Relaxed point defects in CaGeO3 (P-1)

Each is one defect in a periodic cell, named by the atoms that it adds and removes. Nearby atoms may have rearranged, and its site needn't be the most stable one. Unless it was free, the lattice is the bulk crystal's, which may come from another functional.

Al in place of one Ge atom (AlCa12Ge11O36, charge +3), loosely relaxed in r2SCAN:
60
Lattice="-0.6612 5.6503 7.8797 6.6545 -1.8934 7.8672 7.2855 7.5425 -0.0241" pbc="T T T"
O 4.926 5.441 0.514
O 7.395 7.426 1.436
O 1.883 1.947 1.939
Ca 5.083 3.366 2.3
O 2.987 4.376 2.326
Ge 1.492 0.29 2.463
Ge 1.424 3.555 2.583
O 4.767 6.181 3.653
O 8.545 7.719 4.144
O 0.998 3.65 4.258
O 4.856 3.765 4.766
Ge 5.221 2.08 5.266
Ge 5.021 5.446 5.261
Ca 8.65 5.949 5.437
Ca 1.218 5.456 5.62
Ca 8.658 9.482 5.616
O 10.907 6.308 5.982
O 3.712 1.58 6.099
O 3.546 5.815 6.195
O 6.437 5.751 6.234
O 6.62 1.995 6.332
O 6.449 9.391 6.416
Ge 3.293 7.402 7.039
Ge 10.679 7.679 7.135
O 8.925 7.646 7.216
O 1.467 3.709 7.267
O 10.808 3.651 7.315
Ca 6.406 3.803 7.822
Ca 6.656 7.594 7.831
Ca 6.87 0.094 7.894
Ca 6.557 11.262 7.913
O 4.335 7.474 8.431
O 11.824 7.693 8.442
O 4.287 3.691 8.549
Ge 2.538 3.675 8.634
O 6.765 5.672 9.191
O 6.829 2.127 9.301
O 9.739 5.35 9.501
O 6.67 9.414 9.47
O 2.278 5.067 9.747
O 9.543 9.767 9.671
Ca 11.944 5.994 9.988
Ca 4.641 1.918 10.136
Ca 4.566 5.493 10.142
Ge 8.175 5.891 10.176
Ge 8.057 9.235 10.531
Al 9.84 4.086 10.765
O 8.334 7.482 10.889
O 4.829 7.133 11.546
O 12.021 7.67 11.488
O 4.647 3.683 11.596
O 8.369 4.741 11.554
O 7.947 9.683 12.209
Ca 8.104 7.522 13.22
Ge 11.771 7.707 13.187
Ge 11.685 11.11 13.269
O 10.352 6.735 13.628
O 11.091 9.374 13.657
O 5.754 3.798 14.364
O 8.215 5.652 14.722

Al in place of one Ge atom (AlCa12Ge11O36, atomic moments summing to 0.8 μB), loosely relaxed in r2SCAN:
60
Lattice="-0.6612 5.6503 7.8797 6.6545 -1.8934 7.8672 7.2855 7.5425 -0.0241" pbc="T T T"
O 4.975 5.613 0.778
O 7.42 7.567 1.397
O 2.938 4.223 1.926
Al 1.547 0.247 2.382
Ca 5.267 3.794 2.368
Ge 1.442 3.534 2.653
O 1.911 1.854 2.945
O 5.594 1.812 3.581
O 5.434 5.815 3.704
O 8.468 7.069 3.956
O 1.064 4.024 4.274
Ge 5.194 2.102 5.243
O 4.529 3.746 5.325
Ge 5.187 9.577 5.323
Ca 1.434 1.97 5.435
Ge 5.135 5.422 5.362
Ca 8.662 5.466 5.645
Ca 1.405 5.728 5.638
O 3.718 1.236 5.781
O 10.943 6.003 6.025
O 3.685 6.156 6.132
O 6.587 9.105 6.255
O 6.501 1.87 6.387
O 6.494 5.595 6.463
O 8.934 7.541 6.931
Ge 10.677 7.501 6.999
O 1.507 3.72 7.181
Ge 3.417 7.576 7.215
O 8.827 3.691 7.286
Ca 6.455 11.365 7.769
Ca 6.734 0.03 7.881
Ca 6.505 3.695 7.901
Ca 6.847 7.516 7.932
O 11.693 7.585 8.408
O 4.325 3.667 8.516
Ge 2.578 3.792 8.561
O 4.515 7.587 8.563
Ge 9.888 3.721 8.668
O 6.722 9.653 9.347
O 6.776 1.843 9.38
O 6.764 5.422 9.398
O 2.338 5.285 9.508
O 9.62 5.169 9.704
O 9.563 9.998 9.731
O 8.384 7.556 9.866
Ca 4.541 1.846 10.123
Ca 4.581 5.652 10.13
Ca 11.934 5.677 10.119
Ge 8.124 5.876 10.407
Ge 8.078 9.237 10.371
O 4.588 3.775 11.473
O 11.846 7.514 11.466
O 8.038 5.688 12.118
O 7.958 9.351 12.099
Ge 11.821 11.086 13.153
Ca 8.05 7.534 13.507
O 11.695 9.389 13.647
O 10.336 7.073 13.955
O 5.868 4.041 14.199
O 8.32 5.715 15.143

Al in place of one Ge atom (AlCa12Ge11O36, charge +2, atomic moments summing to 0.8 μB), loosely relaxed in r2SCAN:
60
Lattice="-0.6612 5.6503 7.8797 6.6545 -1.8934 7.8672 7.2855 7.5425 -0.0241" pbc="T T T"
O 4.838 5.275 0.924
O 7.314 7.332 1.46
O 1.626 1.967 1.977
Ge 1.428 0.262 2.436
Ca 5.192 3.222 2.379
O 2.957 4.212 2.622
O 4.855 6.139 3.531
O 8.594 7.668 4.129
O 0.8 3.663 4.328
O 4.906 3.743 4.762
Ge 5.032 5.466 5.169
Ge 5.25 2.057 5.287
Ca 8.68 5.882 5.411
Ca 1.265 5.525 5.577
Ca 8.651 9.468 5.608
O 10.928 6.238 6.026
O 3.729 1.549 6.075
O 3.595 5.883 6.133
O 6.446 5.749 6.161
O 6.638 1.983 6.355
O 6.488 9.288 6.375
Ge 3.362 7.472 7.001
Ge 10.693 7.644 7.114
O 1.418 3.747 7.225
O 8.945 7.633 7.178
Ca 6.431 3.853 7.769
Ca 6.71 7.555 7.798
Ca 6.427 11.262 7.805
Ca 6.892 0.139 7.874
O 10.409 3.076 8.012
O 4.388 7.496 8.413
O 11.816 7.721 8.445
O 4.272 3.756 8.468
Ge 2.516 3.777 8.566
O 6.811 5.662 9.158
O 6.814 2.271 9.336
O 6.667 9.39 9.412
O 9.694 5.313 9.528
O 2.275 5.208 9.638
O 9.524 9.909 9.641
Ca 4.589 2.001 10.097
Ca 4.619 5.463 10.125
Ca 11.936 6.148 10.1
Al 10.297 3.829 10.154
Ge 8.158 5.842 10.262
Ge 7.951 1.69 10.54
Ge 8.069 9.251 10.463
O 8.532 7.536 10.676
O 12.04 7.802 11.487
O 4.546 3.724 11.564
O 4.895 7.068 11.583
O 7.968 5.182 11.849
O 7.893 9.628 12.156
Ca 8.054 7.279 13.013
Ge 11.808 7.823 13.198
Ge 11.75 11.106 13.255
O 10.385 6.8 13.58
O 11.401 9.44 13.825
O 5.816 3.997 14.303
O 8.282 5.685 14.801

Co in place of one Ge atom (Ca12CoGe11O36, charge -1, atomic moments summing to 3.8 μB), relaxed in r2SCAN:
60
Lattice="-0.6612 5.6503 7.8797 6.6545 -1.8934 7.8672 7.2855 7.5425 -0.0241" pbc="T T T"
O 5.02 5.629 0.724
O 7.37 7.341 1.447
O 2.931 4.295 1.913
O 1.678 1.89 2.172
Ca 5.151 3.831 2.245
Ge 1.432 0.175 2.524
O 5.317 1.881 3.603
O 5.319 5.714 3.672
O 8.63 7.45 4.201
O 1.215 3.789 4.267
Ge 5.223 2.06 5.323
Ge 5.209 9.591 5.303
Ge 5.207 5.469 5.371
Ca 8.705 9.404 5.536
Ca 8.704 5.622 5.611
Ca 1.402 5.657 5.573
O 4.971 3.755 5.77
O 3.709 1.378 6.001
O 3.685 6.082 6.107
O 10.996 6.113 6.071
O 6.566 1.621 6.351
O 6.552 5.878 6.411
O 6.559 9.216 6.351
O 8.728 3.715 7.087
Ge 3.415 7.536 7.143
Ge 10.717 7.547 7.128
O 8.976 7.579 7.121
O 1.52 3.73 7.211
Ca 6.44 11.299 7.737
Ca 6.485 3.757 7.776
Ca 6.864 -0.003 8.012
Ca 6.846 7.543 8.009
Co 9.913 3.746 8.398
O 4.477 7.567 8.52
O 11.785 7.585 8.5
O 4.31 3.747 8.617
Ge 2.568 3.766 8.6
O 6.722 5.467 9.348
O 6.699 9.633 9.346
O 6.714 2.068 9.375
O 9.609 5.232 9.603
O 2.287 5.204 9.652
O 9.563 9.934 9.717
O 8.319 7.552 10.009
Ca 11.812 5.602 10.088
Ca 4.578 1.884 10.17
Ca 4.585 5.664 10.15
Ge 8.102 1.729 10.41
Ge 8.135 5.803 10.357
Ge 8.045 9.247 10.391
O 4.656 3.827 11.537
O 11.984 7.482 11.455
O 7.955 5.587 12.07
O 7.923 9.469 12.102
Ge 11.837 11.113 13.215
Ca 8.055 7.529 13.429
O 11.54 9.396 13.566
O 10.359 6.994 13.841
O 5.909 3.936 14.283
O 8.329 5.66 15.005

Co in place of one Ge atom (Ca12CoGe11O36, charge +1, atomic moments summing to 3.8 μB), loosely relaxed in r2SCAN:
60
Lattice="-0.6612 5.6503 7.8797 6.6545 -1.8934 7.8672 7.2855 7.5425 -0.0241" pbc="T T T"
O 4.94 5.628 0.724
O 7.435 7.31 1.431
O 2.916 4.213 1.834
O 1.496 1.895 2.206
Ca 5.233 3.777 2.287
Co 1.41 0.186 2.516
O 5.366 1.858 3.606
O 5.341 5.737 3.631
O 8.82 7.544 4.146
O 1.291 3.845 4.27
Ge 5.239 2.075 5.319
Ge 5.209 5.478 5.331
Ge 5.219 9.59 5.29
Ca 8.751 5.573 5.62
Ca 1.414 5.693 5.62
Ca 8.76 9.501 5.609
O 4.905 3.77 5.712
O 3.738 1.38 6.011
O 11.008 6.102 6.05
O 3.709 6.122 6.078
O 6.586 9.209 6.32
O 6.588 1.7 6.368
O 6.585 5.842 6.358
Ge 3.444 7.548 7.147
Ge 10.737 7.534 7.108
O 8.989 7.556 7.068
O 8.802 3.729 7.197
O 1.476 3.753 7.222
Ca 6.42 3.788 7.729
Ca 6.392 11.241 7.688
Ca 6.85 0.039 7.959
Ca 6.852 7.527 7.962
O 11.787 7.545 8.5
O 4.492 7.564 8.535
Ge 2.536 3.735 8.597
Ge 9.851 3.73 8.584
O 4.273 3.786 8.609
O 6.707 5.455 9.329
O 6.713 9.625 9.34
O 6.7 2.127 9.358
O 2.226 5.11 9.745
O 9.555 5.138 9.668
O 9.569 9.886 9.686
O 8.369 7.524 9.965
Ca 11.802 5.654 10.113
Ca 4.554 1.889 10.174
Ca 4.571 5.653 10.166
Ge 8.031 1.773 10.423
Ge 8.055 5.826 10.383
Ge 8.057 9.217 10.383
O 12.012 7.486 11.444
O 4.694 3.814 11.532
O 7.95 5.604 12.088
O 7.937 9.439 12.098
Ge 11.861 11.111 13.208
Ca 8.083 7.522 13.444
O 11.568 9.394 13.567
O 10.373 7.018 13.859
O 5.909 3.939 14.311
O 8.352 5.673 15.057

Co in place of one Ge atom (Ca12CoGe11O36, charge +3, atomic moments summing to 1.7 μB), loosely relaxed in r2SCAN:
60
Lattice="-0.6612 5.6503 7.8797 6.6545 -1.8934 7.8672 7.2855 7.5425 -0.0241" pbc="T T T"
O 4.954 5.655 0.755
O 7.489 7.382 1.531
O 2.922 4.247 1.849
O 1.793 1.881 2.041
Ca 5.227 3.744 2.273
Co 1.519 0.279 2.456
O 5.363 1.871 3.608
O 5.378 5.726 3.659
O 8.663 7.525 4.02
O 1.292 3.766 4.249
Ge 5.222 2.068 5.318
Ge 5.206 9.589 5.31
Ge 5.176 5.45 5.365
Ca 8.739 5.539 5.631
Ca 1.396 5.644 5.603
Ca 8.748 9.499 5.644
O 4.886 3.753 5.762
O 3.721 1.363 5.993
O 10.983 6.103 6.016
O 3.672 6.103 6.068
O 6.577 9.224 6.339
O 6.582 1.702 6.359
O 6.563 5.838 6.374
O 8.969 7.541 7.024
Ge 3.442 7.531 7.142
Ge 10.719 7.521 7.094
O 8.796 3.739 7.218
O 1.465 3.758 7.232
Ca 6.423 3.743 7.747
Ca 6.391 11.232 7.701
Ca 6.812 0.047 7.898
Ca 6.847 7.557 7.949
O 4.489 7.546 8.529
O 11.766 7.533 8.488
Ge 2.528 3.731 8.594
O 4.259 3.824 8.65
Ge 9.862 3.757 8.589
O 6.739 5.44 9.335
O 6.705 9.629 9.346
O 6.7 2.008 9.354
O 2.265 5.234 9.673
O 9.589 5.154 9.69
O 9.541 9.979 9.771
O 8.405 7.554 9.947
Ca 11.811 5.695 10.146
Ca 4.527 1.856 10.184
Ca 4.618 5.674 10.189
Ge 8.055 1.756 10.409
Ge 8.098 5.861 10.365
Ge 8.036 9.232 10.406
O 4.715 3.793 11.541
O 12.021 7.505 11.465
O 7.911 5.606 12.072
O 7.89 9.422 12.117
Ge 11.836 11.086 13.222
Ca 8.083 7.547 13.46
O 11.528 9.383 13.617
O 10.359 6.989 13.845
O 5.896 3.918 14.316
O 8.341 5.649 15.036

Co in place of one Ge atom (Ca12CoGe11O36, charge -3, atomic moments summing to 2 μB), loosely relaxed in r2SCAN:
60
Lattice="-0.6612 5.6503 7.8797 6.6545 -1.8934 7.8672 7.2855 7.5425 -0.0241" pbc="T T T"
O 5.075 5.525 0.836
O 7.347 7.379 1.468
O 1.747 1.866 2.241
O 2.943 4.382 2.302
Ge 1.425 0.14 2.548
Ca 5.252 3.929 2.49
Ge 1.432 3.594 2.658
O 5.096 1.742 3.597
O 5.33 5.911 3.769
O 8.646 7.409 4.226
O 0.994 3.752 4.341
Ge 5.191 2.002 5.306
O 5.602 3.714 5.459
Ge 5.158 5.5 5.453
Ca 1.537 5.723 5.645
Ca 8.611 9.391 5.553
Ca 8.731 5.542 5.706
O 11.053 6.285 5.976
O 3.643 1.601 6.145
O 6.496 1.342 6.248
O 3.632 5.597 6.231
O 6.48 9.279 6.347
O 6.564 5.929 6.449
O 8.696 3.537 7.015
O 8.955 7.595 7.123
Ge 10.698 7.629 7.13
O 1.454 3.676 7.213
Ca 6.568 3.761 7.73
Ge 3.136 8.624 7.654
Ca 6.394 11.296 7.756
Ca 6.889 -0.029 8.018
Ca 6.71 7.589 7.995
Co 9.942 3.31 8.377
Ge 2.603 3.733 8.506
O 4.347 3.72 8.538
O 11.779 7.602 8.492
O 4.415 7.793 8.598
O 9.557 5.154 9.301
O 6.66 5.473 9.302
O 6.791 2.036 9.36
O 6.775 9.682 9.409
O 9.674 9.823 9.567
O 2.242 5.084 9.662
Ca 11.706 5.568 10.028
Ca 4.505 5.713 9.997
O 8.269 7.498 9.997
Ca 4.652 1.916 10.156
Ge 8.167 5.707 10.208
Ge 8.174 9.221 10.343
O 11.984 7.533 11.415
O 4.684 3.867 11.497
O 8.033 5.474 11.93
O 8.162 9.478 12.053
Ge 11.784 7.729 13.133
Ge 4.591 3.61 13.205
Ca 7.987 7.45 13.287
O 11.457 9.451 13.531
O 10.335 6.894 13.711
O 5.937 3.892 14.289
O 8.33 5.804 15.031

Co in place of one Ge atom (Ca12CoGe11O36, charge -2, atomic moments summing to 2.9 μB), loosely relaxed in r2SCAN:
60
Lattice="-0.6612 5.6503 7.8797 6.6545 -1.8934 7.8672 7.2855 7.5425 -0.0241" pbc="T T T"
O 5.09 5.63 0.734
O 7.404 7.347 1.437
O 2.92 4.317 2.051
O 1.692 1.883 2.208
Ca 5.142 3.891 2.185
Ge 1.441 0.165 2.543
O 5.308 1.888 3.588
O 5.361 5.72 3.678
O 8.637 7.432 4.218
O 1.104 3.767 4.303
Ge 5.225 2.059 5.309
Ge 5.213 9.582 5.273
Ge 5.219 5.471 5.37
Ca 8.686 9.391 5.544
Ca 1.388 5.658 5.566
Ca 8.706 5.578 5.672
O 5.014 3.754 5.775
O 3.695 1.401 5.989
O 11.004 6.14 6.039
O 3.676 6.066 6.088
O 6.544 1.572 6.341
O 6.546 9.208 6.343
O 6.536 5.912 6.428
O 8.642 3.708 7.012
Ge 3.422 7.53 7.117
O 8.984 7.59 7.134
Ge 10.725 7.56 7.112
O 1.535 3.733 7.206
Ca 6.408 11.296 7.737
Ca 6.526 3.753 7.783
Ca 6.876 -0.01 8.022
Ca 6.851 7.547 8.025
Co 9.86 3.74 8.439
O 4.48 7.559 8.496
O 11.797 7.599 8.479
Ge 2.578 3.769 8.598
O 4.32 3.751 8.614
O 6.722 9.634 9.324
O 6.714 2.039 9.384
O 6.72 5.479 9.36
O 2.299 5.196 9.668
O 9.613 5.265 9.654
O 9.581 9.928 9.707
Ca 11.813 5.548 10.026
O 8.302 7.562 10.024
Ca 4.594 5.674 10.142
Ca 4.587 1.876 10.168
Ge 8.135 5.811 10.38
Ge 8.053 9.26 10.385
Ge 8.087 1.72 10.454
O 12.012 7.466 11.428
O 4.67 3.836 11.526
O 7.902 5.596 12.09
O 7.939 9.495 12.09
Ge 11.839 11.11 13.202
Ca 8.051 7.583 13.469
O 11.522 9.39 13.507
O 10.362 6.966 13.793
O 5.904 3.928 14.28
O 8.337 5.648 15.013

Co in place of one Ge atom (Ca12CoGe11O36, atomic moments summing to 4.7 μB), relaxed in r2SCAN:
60
Lattice="-0.6612 5.6503 7.8797 6.6545 -1.8934 7.8672 7.2855 7.5425 -0.0241" pbc="T T T"
O 4.927 5.623 0.678
O 7.356 7.341 1.443
O 2.911 4.29 1.934
O 1.705 1.889 2.131
Ca 5.175 3.77 2.274
Ge 1.43 0.175 2.509
O 5.351 1.854 3.601
O 5.296 5.711 3.634
O 8.622 7.472 4.188
O 1.226 3.78 4.269
Ge 5.237 2.056 5.319
Ge 5.209 5.465 5.339
Ge 5.225 9.601 5.309
Ca 1.417 5.649 5.583
Ca 8.722 5.65 5.579
Ca 8.724 9.4 5.556
O 4.944 3.753 5.728
O 3.73 1.368 6.003
O 3.701 6.088 6.093
O 11.006 6.107 6.06
O 6.59 1.665 6.357
O 6.565 5.85 6.381
O 6.572 9.218 6.357
Ge 3.429 7.536 7.133
Ge 10.73 7.536 7.122
O 8.987 7.556 7.119
O 1.508 3.731 7.205
O 8.798 3.722 7.191
Ca 6.455 11.303 7.722
Ca 6.442 3.759 7.751
Ca 6.865 -0.004 7.98
Ca 6.844 7.542 7.977
O 4.479 7.576 8.52
O 11.784 7.561 8.506
O 4.3 3.739 8.603
Ge 2.559 3.762 8.592
Co 9.838 3.759 8.601
O 6.719 5.461 9.328
O 6.71 2.073 9.358
O 6.678 9.646 9.358
O 2.278 5.201 9.64
O 9.593 5.234 9.653
O 9.546 9.938 9.716
O 8.32 7.563 9.991
Ca 4.566 5.647 10.144
Ca 11.848 5.658 10.124
Ca 4.558 1.887 10.156
Ge 8.048 1.689 10.421
Ge 8.074 5.845 10.375
Ge 8.033 9.26 10.398
O 4.664 3.812 11.526
O 12.012 7.507 11.46
O 7.958 5.593 12.077
O 7.919 9.456 12.116
Ge 11.849 11.111 13.205
Ca 8.082 7.522 13.438
O 11.562 9.4 13.596
O 10.374 6.995 13.833
O 5.92 3.942 14.273
O 8.341 5.668 14.996

Co in place of one Ge atom (Ca12CoGe11O36, charge +2, atomic moments summing to 2.8 μB), loosely relaxed in r2SCAN:
60
Lattice="-0.6612 5.6503 7.8797 6.6545 -1.8934 7.8672 7.2855 7.5425 -0.0241" pbc="T T T"
O 4.955 5.649 0.729
O 7.516 7.277 1.512
O 2.923 4.242 1.836
O 1.681 1.906 2.244
Ca 5.237 3.779 2.29
Co 1.491 0.229 2.499
O 5.355 1.866 3.604
O 5.341 5.73 3.644
O 8.625 7.59 4.101
O 1.263 3.854 4.267
Ge 5.227 2.08 5.314
Ge 5.193 5.47 5.344
Ge 5.211 9.58 5.297
Ca 8.729 5.531 5.631
Ca 1.401 5.713 5.613
Ca 8.749 9.529 5.616
O 4.877 3.764 5.735
O 3.722 1.371 5.994
O 10.987 6.099 6.017
O 3.692 6.113 6.089
O 6.584 9.213 6.325
O 6.581 1.707 6.361
O 6.574 5.824 6.369
O 8.98 7.55 7.022
Ge 10.736 7.522 7.089
O 8.805 3.731 7.2
O 1.471 3.754 7.215
Ge 3.443 7.539 7.159
O 1.692 7.558 7.22
Ca 6.43 3.779 7.727
Ca 6.381 11.211 7.677
Ca 6.831 0.066 7.918
Ca 6.84 7.518 7.952
O 11.779 7.529 8.488
O 4.491 7.554 8.546
Ge 2.55 3.701 8.566
O 4.279 3.793 8.63
Ge 9.866 3.753 8.576
O 6.73 5.439 9.329
O 6.714 9.627 9.333
O 6.703 2.043 9.352
O 9.57 5.149 9.67
O 2.219 5.153 9.659
O 9.563 9.922 9.717
O 8.391 7.531 9.929
Ca 11.786 5.651 10.15
Ca 4.546 1.874 10.201
Ca 4.625 5.665 10.173
Ge 8.048 1.809 10.427
Ge 8.072 5.839 10.379
Ge 8.049 9.211 10.38
O 4.703 3.817 11.538
O 12.019 7.482 11.452
O 7.952 5.624 12.085
O 7.93 9.423 12.094
Ge 11.851 11.098 13.213
Ca 8.089 7.525 13.447
O 11.551 9.385 13.566
O 10.37 7.008 13.872
O 5.889 3.924 14.339

Mn in place of one Ge atom (Ca12Ge11MnO36, charge +3, atomic moments summing to 1.8 μB), loosely relaxed in r2SCAN:
60
Lattice="-0.6612 5.6503 7.8797 6.6545 -1.8934 7.8672 7.2855 7.5425 -0.0241" pbc="T T T"
O 4.958 5.661 0.752
O 7.479 7.323 1.582
O 2.944 4.203 1.812
O 1.691 1.86 2.164
Ca 5.247 3.734 2.269
Mn 1.505 0.247 2.472
O 5.313 1.857 3.605
O 5.398 5.731 3.643
O 8.617 7.451 4.014
O 1.316 3.8 4.249
Ge 5.199 2.079 5.313
Ge 5.193 9.6 5.314
Ge 5.178 5.464 5.351
Ca 8.754 5.536 5.635
Ca 1.395 5.668 5.613
Ca 8.735 9.5 5.634
O 4.872 3.77 5.74
O 3.703 1.4 6.025
O 3.679 6.136 6.038
O 10.996 6.146 5.982
O 6.569 1.713 6.343
O 6.57 9.236 6.338
O 6.57 5.841 6.357
O 8.968 7.541 7.036
Ge 3.427 7.541 7.145
Ge 10.715 7.533 7.1
O 8.802 3.741 7.215
O 1.48 3.769 7.23
Ca 6.426 3.752 7.734
Ca 6.397 11.234 7.701
Ca 6.812 0.067 7.887
Ca 6.847 7.556 7.945
O 4.48 7.533 8.529
O 11.773 7.529 8.487
Ge 2.568 3.711 8.568
Ge 9.866 3.742 8.587
O 4.291 3.817 8.643
O 6.718 2.02 9.349
O 6.74 5.457 9.309
O 6.722 9.622 9.342
O 9.576 5.112 9.719
O 2.229 5.173 9.727
O 9.568 9.964 9.746
O 8.43 7.548 9.942
Ca 11.788 5.704 10.135
Ca 4.55 1.86 10.189
Ca 4.63 5.66 10.178
Ge 8.069 1.794 10.41
Ge 8.088 5.861 10.353
Ge 8.061 9.226 10.395
O 4.762 3.796 11.546
O 12.014 7.501 11.471
O 7.89 5.616 12.063
O 7.919 9.425 12.106
Ge 11.853 11.101 13.227
Ca 8.076 7.548 13.458
O 11.518 9.399 13.607
O 10.348 7.018 13.868
O 5.899 3.914 14.341
O 8.332 5.641 15.05

Mn in place of one Ge atom (Ca12Ge11MnO36, charge +1, atomic moments summing to 1.9 μB), relaxed in r2SCAN:
60
Lattice="-0.6612 5.6503 7.8797 6.6545 -1.8934 7.8672 7.2855 7.5425 -0.0241" pbc="T T T"
O 4.931 5.606 0.733
O 7.368 7.38 1.431
O 2.88 4.277 1.846
O 1.738 1.924 2.13
Ca 5.225 3.765 2.29
Ge 1.447 0.151 2.493
O 5.379 1.845 3.622
O 5.287 5.708 3.638
O 1.273 3.787 4.134
O 8.646 7.504 4.171
Ge 5.235 2.06 5.334
Ge 5.19 5.467 5.34
Ge 5.208 9.592 5.323
Ca 1.416 5.691 5.601
Ca 8.714 5.652 5.565
Ca 8.724 9.37 5.593
O 4.9 3.756 5.726
O 3.728 1.356 6
O 3.689 6.095 6.1
O 10.995 6.09 6.089
O 6.577 1.697 6.404
O 6.554 5.84 6.379
O 6.571 9.219 6.357
Ge 10.728 7.536 7.131
O 8.983 7.559 7.113
O 1.514 3.737 7.172
O 8.778 3.733 7.199
Ge 3.423 7.534 7.154
Ca 6.422 3.808 7.712
Ca 6.416 11.288 7.733
Ca 6.84 -0.035 7.939
Ca 6.838 7.538 7.979
O 4.473 7.568 8.54
O 11.788 7.578 8.513
O 4.309 3.72 8.615
Ge 2.566 3.765 8.562
Ge 9.852 3.793 8.557
O 6.725 5.454 9.33
O 6.775 2.072 9.446
O 6.694 9.628 9.354
O 2.289 5.23 9.596
O 9.582 5.187 9.652
O 9.535 9.966 9.71
O 8.374 7.551 9.988
Ca 11.859 5.654 10.144
Ca 4.499 1.872 10.181
Ca 4.578 5.643 10.163
Mn 8.104 1.667 10.373
Ge 8.073 5.845 10.378
Ge 8.044 9.244 10.397
O 4.655 3.791 11.529
O 12.011 7.507 11.473
O 7.958 5.596 12.08
O 7.921 9.451 12.112
Ge 11.827 11.099 13.209
Ca 8.072 7.526 13.442
O 11.547 9.391 13.604
O 10.359 6.999 13.861
O 5.916 3.93 14.26
O 8.33 5.657 15.018

Mn in place of one Ge atom (Ca12Ge11MnO36, charge -1, atomic moments summing to 3.8 μB), relaxed in r2SCAN:
60
Lattice="-0.6612 5.6503 7.8797 6.6545 -1.8934 7.8672 7.2855 7.5425 -0.0241" pbc="T T T"
O 5.063 5.641 0.813
O 7.378 7.352 1.451
O 2.963 4.25 1.812
O 1.711 1.881 2.156
Ca 5.174 3.832 2.269
Ge 1.444 0.175 2.525
O 5.327 1.868 3.608
O 5.303 5.716 3.691
O 1.294 3.803 4.234
O 8.622 7.459 4.202
Ge 5.208 2.053 5.326
Ge 5.191 9.597 5.324
Ge 5.181 5.465 5.387
Ca 8.701 9.414 5.532
Ca 8.672 5.622 5.613
Ca 1.395 5.661 5.561
O 4.941 3.747 5.768
O 3.694 1.363 5.992
O 3.664 6.088 6.115
O 10.975 6.096 6.098
O 6.548 1.607 6.352
O 6.525 5.88 6.422
O 6.554 9.224 6.355
O 8.658 3.72 7.069
Ge 10.7 7.546 7.136
O 8.96 7.584 7.117
O 1.518 3.734 7.21
Ge 3.397 7.535 7.161
Ca 6.479 3.753 7.773
Ca 6.436 11.303 7.759
Ca 6.853 -0.009 8.012
Ca 6.836 7.549 8.006
Mn 9.952 3.755 8.348
O 4.471 7.557 8.529
O 11.776 7.592 8.502
O 4.312 3.748 8.618
Ge 2.57 3.768 8.596
O 6.734 5.478 9.344
O 6.709 9.62 9.347
O 6.724 2.058 9.377
O 9.635 5.252 9.537
O 2.296 5.198 9.658
O 9.571 9.942 9.719
O 8.365 7.558 9.993
Ca 11.83 5.607 10.115
Ca 4.581 1.885 10.167
Ca 4.593 5.657 10.154
Ge 8.163 5.814 10.324
Ge 8.139 1.72 10.374
Ge 8.06 9.245 10.39
O 11.97 7.501 11.476
O 4.643 3.819 11.551
O 8.009 5.578 12.037
O 7.922 9.464 12.099
Ge 11.818 11.11 13.229
Ca 8.033 7.529 13.432
O 11.518 9.399 13.606
O 10.342 7.011 13.879
O 5.902 3.935 14.281
O 8.311 5.656 15

Mn in place of one Ge atom (Ca12Ge11MnO36, charge -3, atomic moments summing to 3.8 μB), loosely relaxed in r2SCAN:
60
Lattice="-0.6612 5.6503 7.8797 6.6545 -1.8934 7.8672 7.2855 7.5425 -0.0241" pbc="T T T"
O 5.108 5.578 0.9
O 7.367 7.396 1.468
O 1.772 1.89 2.23
O 2.943 4.411 2.331
Ge 1.448 0.17 2.538
Ca 5.229 3.925 2.501
Ge 1.436 3.614 2.658
O 5.106 1.741 3.594
O 5.337 5.907 3.786
O 8.647 7.434 4.215
O 0.956 3.752 4.335
Ge 5.198 1.993 5.304
O 5.594 3.708 5.469
Ge 5.129 5.49 5.465
Ca 1.51 5.718 5.63
Ca 8.614 9.408 5.555
Ca 8.675 5.571 5.658
O 11.022 6.254 5.988
O 3.648 1.581 6.135
O 6.511 1.335 6.237
O 3.595 5.542 6.225
O 6.486 9.297 6.359
O 6.53 5.937 6.458
O 8.65 3.608 7.005
O 8.946 7.594 7.112
Ge 10.689 7.616 7.128
O 1.449 3.67 7.224
Ge 3.153 8.554 7.641
Ca 6.537 3.763 7.729
Ca 6.409 11.298 7.773
Ca 6.895 -0.03 8.009
Ca 6.708 7.591 7.993
Mn 9.985 3.458 8.311
Ge 2.603 3.744 8.51
O 4.346 3.716 8.543
O 11.775 7.599 8.488
O 4.431 7.704 8.587
O 6.795 2.039 9.349
O 9.593 5.183 9.304
O 6.687 5.46 9.304
O 6.76 9.668 9.416
O 9.667 9.847 9.587
O 2.26 5.103 9.659
Ca 4.523 5.706 10.004
O 8.305 7.504 9.96
Ca 11.756 5.599 10.08
Ca 4.655 1.915 10.151
Ge 8.183 5.726 10.206
Ge 8.168 9.218 10.343
O 12.019 7.548 11.421
O 4.671 3.847 11.51
O 8.056 5.497 11.924
O 8.142 9.456 12.055
Ge 11.786 7.711 13.139
Ge 11.842 11.12 13.191
Ca 8.01 7.448 13.316
O 11.393 9.422 13.545
O 10.369 6.802 13.674
O 5.907 3.864 14.293
O 8.331 5.742 15.007
